Relaxed crystal structures

Er2Fe3Ga (R-3m), relaxed in r2SCAN:
{"group": "R-3m", "cell": {"a": 5.205, "c": 12.75}, "sites": [["Er", "6c", 0, 0, 0.3763], ["Fe", "9d", 0.5, 0, 0.5], ["Ga", "3a", 0, 0, 0]]}
